Relaxed structures from a DFT study of an interstitial N2 molecule in amorphous In-Ga oxide (In:Ga = 1:2)

They can include metastable forms and reference structures, such as a clean host or a free molecule. Learned potentials proposed many of the starting structures, and made any amorphous part.

A periodic cell (Ga48In24N2O108), relaxed in r2SCAN:
182
Lattice="13.1128 0 0 0 13.1128 0 0 0 13.1128" pbc="T T T"
O 7.708 11.762 0.041
Ga 6.179 8.614 0.072
Ga 2.028 6.97 0.3
In 11.647 10.695 0.35
O 1.983 11.056 0.346
In 7.033 5.102 0.366
O 8.066 3.252 0.527
O 10.718 4.136 0.455
O 11.364 7.252 0.528
In 12.801 3.974 0.574
O 3.429 5.845 0.627
Ga 1.059 12.683 0.625
In 11.217 1.002 1.039
O 3.037 2.771 0.958
In 9.353 7.649 0.978
O 7.72 8.939 1.016
O 5.854 0.757 1.114
O 4.703 8.831 1.127
In 3.969 11.004 1.321
O 10.152 9.781 1.471
Ga 4.19 1.482 1.618
O 12.911 2.109 1.621
O 1.055 7.822 1.562
Ga 9.376 3.785 1.743
In 8.398 10.934 1.814
Ga 12.522 7.051 1.922
In 3.867 4.415 2.124
O 8.348 5.34 2.109
O 3.423 12.999 2.06
O 12.821 5.271 2.208
O 5.625 5.83 2.17
O 12.617 10.309 2.345
O 10.813 12.528 2.344
O 10.081 2.264 2.425
O 5.836 11.274 2.485
O 0.656 12.851 2.47
Ga 4.793 7.6 2.552
O 8.234 12.923 2.553
Ga 6.449 13.07 2.709
O 4.744 2.678 2.961
O 10.008 7.649 2.987
O 2.867 10.449 3.029
In 1.299 9.175 3.101
Ga 11.03 9.284 3.115
Ga 0.181 1.518 3.367
O 3.191 7.325 3.355
Ga 12.25 11.852 3.414
Ga 6.91 5.362 3.509
O 12.479 8.058 3.541
O 2.381 4.144 3.59
Ga 0.638 4.672 3.619
O 5.971 8.421 3.747
In 9.768 0.732 3.827
O 8.097 10.182 3.799
In 2.329 12.396 3.769
O 7.125 3.605 4.043
Ga 6.244 10.228 3.969
O 12.812 3.183 4.155
O 1.834 1.346 4.319
O 12.027 0.473 4.393
O 5.979 0.587 4.385
Ga 9.645 6.606 4.442
O 10.805 10.605 4.417
Ga 5.74 2.433 4.583
O 10.047 4.802 4.593
O 7.834 6.483 4.67
O 5.41 5.86 4.83
O 0.547 5.885 4.918
O 0.37 11.409 4.886
Ga 2.617 2.865 4.957
Ga 9.102 11.054 5.038
Ga 11.349 3.564 5.189
Ga 3.086 7.42 5.181
O 1.59 8.581 5.245
O 8.633 12.796 5.26
O 10.091 2.231 5.403
Ga 6.298 7.454 5.377
O 4.328 3.213 5.618
In 8.485 3.485 5.62
In 12.681 7.549 5.618
O 6.014 11.069 5.577
O 2.863 11.753 5.609
O 10.509 7.532 5.807
O 4.588 8.248 5.965
Ga 6.939 0.115 6.151
Ga 4.475 5.031 6.171
O 2.85 5.9 6.23
O 6.851 2.106 6.266
In 12.706 12.796 6.292
Ga 4.455 11.553 6.405
O 1.686 3.424 6.481
In 1.483 10.261 6.481
O 12.173 4.349 6.615
Ga 0.983 5.147 6.579
O 9.146 10.287 6.748
O 7.288 7.878 6.913
Ga 10.572 9.047 6.954
O 12.396 9.119 6.995
O 5.025 0.004 7.147
O 8.217 4.436 7.423
O 10.871 12.753 7.404
O 12.85 1.377 7.468
O 0.166 6.553 7.472
O 5.565 5.112 7.63
O 3.557 10.36 7.611
Ga 4.676 8.812 7.708
O 7.733 12.552 7.727
O 0.844 11.706 7.838
In 8.587 6.398 7.907
Ga 7.772 9.416 7.927
Ga 1.138 2.412 7.974
In 6.353 3.224 8.106
O 9.508 8.233 8.309
Ga 9.456 11.803 8.292
Ga 11.753 4.34 8.384
O 6.04 9.835 8.411
Ga 4.052 0.661 8.594
Ga 11.341 1.017 8.576
N 3.508 3.934 8.598
O 1.596 9.037 8.58
O 2.474 1.477 8.677
O 4.361 7.323 8.654
O 10.843 2.736 8.805
Ga 0.186 7.852 8.765
O 8.024 2.339 8.938
O 0.373 3.876 8.95
N 2.889 4.792 8.884
O 10.198 5.261 8.873
O 10.951 10.547 8.903
Ga 9.252 3.617 9.175
Ga 2.52 10.684 9.245
O 5.472 1.608 9.311
Ga 5.516 5.952 9.425
O 8.514 10.398 9.372
In 7.366 0.493 9.497
In 12.715 11.387 9.472
O 7.297 6.66 9.636
Ga 10.236 9.091 9.836
O 3.702 12.3 9.812
O 9.449 13.096 9.758
O 11.868 8.189 9.919
O 5.911 4.138 10.042
O 12.061 0.161 10.107
O 1.021 6.789 10.181
In 2.948 7.686 10.187
O 3.643 9.665 10.329
In 5.406 10.624 10.301
O 1.263 10.988 10.624
In 0.817 4.713 10.849
O 6.695 12.133 10.803
O 4.383 6.332 10.912
Ga 5.523 2.677 11.13
O 9.185 3.664 11.068
O 11.797 5.357 11.152
Ga 10.6 12.953 11.219
Ga 7.846 7.3 11.271
O 9.232 8.591 11.331
O 2.784 4.024 11.397
O 6.558 9.332 11.523
In 8.301 10.631 11.501
Ga 3.465 12.977 11.575
O 6.995 1.478 11.659
O 4.096 1.62 11.69
In 12.453 7.321 11.762
O 10.339 11.225 11.819
Ga 10.236 4.918 11.943
O 0.536 2.996 12.11
Ga 4.083 5.066 12.143
Ga 8.587 2.298 12.185
O 2.346 8.293 12.184
Ga 1.43 9.897 12.152
O 10.015 1.132 12.428
Ga 2.351 2.443 12.354
O 12.8 9.364 12.36
O 1.986 0.538 12.464
O 8.92 6.149 12.452
O 4.672 11.905 12.541
O 6.514 6.903 12.556
Ga 6.36 12.921 12.627
O 5.43 3.957 12.719
O 0.69 5.857 12.774
O 12.42 12.612 13.089

A periodic cell (Ga48In24N2O108), relaxed in HSE06:
182
Lattice="13.1128 0 0 0 13.1128 0 0 0 13.1128" pbc="T T T"
O 7.694 11.731 0.03
Ga 6.197 8.618 0.079
Ga 2.031 6.973 0.303
In 11.651 10.689 0.344
O 1.996 11.076 0.32
In 7.023 5.106 0.375
O 8.067 3.269 0.492
O 10.716 4.158 0.47
O 11.379 7.274 0.526
In 12.784 3.968 0.59
O 3.414 5.825 0.629
Ga 1.054 12.684 0.62
In 11.208 0.993 1.04
O 3.063 2.772 0.956
In 9.376 7.663 0.968
O 7.744 8.93 1.012
O 5.861 0.753 1.122
O 4.73 8.838 1.137
In 3.967 11.025 1.33
O 10.16 9.793 1.471
Ga 4.205 1.486 1.635
O 12.877 2.112 1.633
O 1.071 7.825 1.572
Ga 9.358 3.773 1.728
In 8.398 10.924 1.801
Ga 12.536 7.059 1.916
In 3.86 4.415 2.134
O 8.32 5.307 2.111
O 3.444 13.008 2.097
O 12.859 5.282 2.191
O 5.609 5.831 2.187
O 12.616 10.319 2.34
O 10.046 2.248 2.403
O 10.82 12.547 2.358
O 5.821 11.28 2.496
O 0.663 12.866 2.465
Ga 4.8 7.61 2.563
O 8.236 12.897 2.55
Ga 6.456 13.064 2.711
O 4.754 2.694 2.961
O 10.027 7.639 2.964
O 2.832 10.469 2.997
In 1.288 9.188 3.098
Ga 11.035 9.288 3.109
Ga 0.172 1.525 3.373
O 3.206 7.332 3.365
Ga 12.256 11.862 3.407
Ga 6.902 5.362 3.516
O 12.486 8.069 3.529
O 2.373 4.143 3.588
Ga 0.636 4.68 3.622
In 9.764 0.733 3.818
O 5.956 8.437 3.771
O 8.092 10.194 3.788
In 2.317 12.404 3.773
Ga 6.245 10.239 3.971
O 12.796 3.2 4.146
O 7.116 3.616 4.077
O 1.825 1.356 4.321
O 12.026 0.483 4.396
O 6.005 0.604 4.383
Ga 9.64 6.605 4.42
O 10.798 10.603 4.404
Ga 5.736 2.439 4.59
O 10.032 4.808 4.609
O 7.831 6.514 4.632
O 0.526 5.891 4.917
O 5.426 5.862 4.854
O 0.365 11.431 4.875
Ga 2.605 2.872 4.963
Ga 9.102 11.056 5.028
Ga 11.34 3.579 5.188
Ga 3.088 7.434 5.184
O 1.593 8.6 5.236
O 8.639 12.796 5.248
O 10.079 2.246 5.379
Ga 6.304 7.456 5.384
O 4.317 3.22 5.61
In 8.479 3.483 5.632
In 12.692 7.571 5.61
O 6.008 11.083 5.573
O 2.867 11.713 5.587
O 10.524 7.529 5.763
O 4.59 8.235 5.987
Ga 6.947 0.121 6.146
Ga 4.471 5.033 6.175
O 2.849 5.904 6.215
O 6.846 2.108 6.281
In 12.68 12.799 6.283
Ga 4.451 11.553 6.404
O 1.676 3.438 6.486
In 1.465 10.273 6.477
O 12.172 4.348 6.62
Ga 0.979 5.161 6.57
O 9.143 10.273 6.733
O 7.306 7.859 6.918
Ga 10.553 9.023 6.905
O 12.365 9.143 6.952
O 5.01 0 7.148
O 8.208 4.437 7.425
O 10.868 12.747 7.422
O 12.849 1.375 7.467
O 0.182 6.577 7.457
O 5.542 5.083 7.647
O 3.564 10.368 7.623
Ga 4.662 8.804 7.722
O 7.741 12.564 7.721
O 0.79 11.726 7.788
In 8.582 6.386 7.937
Ga 7.775 9.409 7.911
Ga 1.134 2.413 7.974
In 6.354 3.213 8.116
O 9.529 8.217 8.29
Ga 9.457 11.797 8.311
Ga 11.746 4.313 8.381
O 6.042 9.811 8.408
O 1.577 9.075 8.541
Ga 4.048 0.65 8.6
Ga 11.359 1.011 8.576
O 2.47 1.462 8.641
N 3.493 3.915 8.634
O 4.364 7.319 8.678
O 10.829 2.717 8.791
Ga 0.226 7.838 8.777
N 2.877 4.781 8.868
O 10.196 5.237 8.868
O 8.01 2.341 8.973
O 0.356 3.862 8.973
O 10.952 10.56 8.962
Ga 9.252 3.604 9.186
O 5.474 1.593 9.308
O 8.505 10.391 9.348
Ga 2.545 10.657 9.257
Ga 5.519 5.93 9.432
In 12.729 11.397 9.446
In 7.357 0.481 9.49
O 7.3 6.641 9.651
Ga 10.265 9.061 9.812
O 3.693 12.293 9.826
O 9.421 13.071 9.783
O 11.898 8.169 9.917
O 5.909 4.12 10.044
O 12.047 0.148 10.107
O 1.066 6.788 10.173
In 2.985 7.666 10.229
O 3.669 9.644 10.325
In 5.43 10.601 10.288
O 1.261 10.965 10.599
O 6.683 12.123 10.796
In 0.803 4.714 10.863
O 4.402 6.31 10.928
Ga 5.532 2.665 11.134
O 9.209 3.66 11.073
O 11.797 5.37 11.164
Ga 10.59 12.945 11.222
Ga 7.854 7.303 11.275
O 9.236 8.593 11.294
O 2.766 4.029 11.402
O 6.574 9.33 11.527
In 8.313 10.632 11.476
Ga 3.47 12.984 11.582
O 6.995 1.464 11.666
O 4.085 1.631 11.67
In 12.459 7.324 11.767
O 10.32 11.24 11.857
Ga 10.238 4.924 11.953
O 0.54 3.017 12.14
Ga 1.43 9.903 12.149
Ga 8.589 2.291 12.172
Ga 4.076 5.047 12.153
O 2.351 8.301 12.192
O 10.022 1.135 12.428
Ga 2.354 2.448 12.364
O 12.806 9.366 12.362
O 1.992 0.547 12.475
O 8.938 6.168 12.458
O 6.535 6.907 12.568
O 4.67 11.927 12.561
Ga 6.363 12.908 12.634
O 5.44 3.961 12.714
O 0.687 5.883 12.762
O 12.416 12.603 13.103
